Relaxed structures from a DFT study of the aqueous cleavage of the Si-O bond of Si(OH)3-OPO(OH)2 (a cluster model of phosphosilicate glass) by F⁻; 3 further explicit waters

They can include metastable forms and fragments. Learned potentials proposed many of the starting structures.

The reactants' complex (1 F, 11 H, 10 O, 1 P and 1 Si atoms, charge -1, singlet), relaxed in B3LYP-D4 in a continuum of water:
24
pbc="F F F"
O -0.226 -1.54 2.15
P -0.552 -1.692 0.699
O -1.664 -2.67 0.364
O 0.712 -2.14 -0.154
O -0.941 -0.258 0.129
Si -1.168 0.632 -1.247
O -0.109 0.125 -2.382
O -2.682 0.452 -1.804
O -0.976 2.192 -0.833
F -3.223 -2.172 -1.359
O 2.215 -0.063 -0.864
O 1.369 2.094 0.564
O 0.659 0.923 2.885
H -2.531 -2.409 -0.597
H 3.159 -0.119 -1.075
H 0.825 0.044 -2.086
H -3.033 -0.466 -1.764
H -0.142 2.362 -0.326
H 2.088 0.75 -0.312
H 1.936 2.861 0.735
H 1.385 -1.419 -0.32
H 1.142 1.712 1.457
H 0.355 0.009 2.644
H 1.4 0.791 3.495

The products' complex (1 F, 11 H, 10 O, 1 P and 1 Si atoms, charge -1, singlet), relaxed in B3LYP-D4 in a continuum of water:
24
pbc="F F F"
O -1.694 0.938 0.482
P -1.826 -0.426 1.122
O -3.31 -0.487 1.727
O -0.929 -0.521 2.427
O -1.582 -1.604 0.214
Si 0.061 0.216 -2.39
O -1.388 0.91 -2.16
O 0.15 -1.25 -1.686
O 1.316 1.167 -1.982
F 0.225 -0.003 -3.973
O 1.595 -0.123 1.944
O 2.323 -1.849 -0.067
O 0.762 2.098 0.501
H -3.571 -1.364 2.055
H 0.07 -0.419 2.252
H -1.647 0.982 -1.198
H -0.54 -1.447 -0.971
H 1.239 1.596 -1.091
H 1.902 -0.746 1.238
H 1.483 0.739 1.484
H 3.15 -1.593 -0.503
H 1.617 -1.658 -0.727
H 0.774 3.042 0.721
H -0.181 1.802 0.579

An intermediate (1 F, 11 H, 10 O, 1 P and 1 Si atoms, charge -1, singlet), relaxed in B3LYP-D4 in a continuum of water:
24
pbc="F F F"
O 0.28 -3.001 0.135
P -0.047 -1.702 0.796
O 0.828 -1.531 2.091
O -1.538 -1.614 1.317
O 0.171 -0.479 -0.113
Si 0.565 -0.107 -1.832
O 1.678 1.007 -1.233
O 1.023 -1.665 -2.193
O -1.042 0.361 -2.035
F 0.933 0.37 -3.446
O 1.127 2.439 1.02
O -3.064 -0.519 -0.484
O 0.735 0.827 3.146
H 0.77 -0.613 2.533
H -2.183 -1.202 0.647
H 2.115 1.523 -1.926
H 0.869 -2.314 -1.474
H -1.249 0.662 -2.932
H 1.864 3.058 1.133
H 1.347 1.918 0.206
H -3.539 0.251 -0.134
H -2.364 -0.147 -1.084
H -0.151 1.028 3.487
H 0.871 1.45 2.38
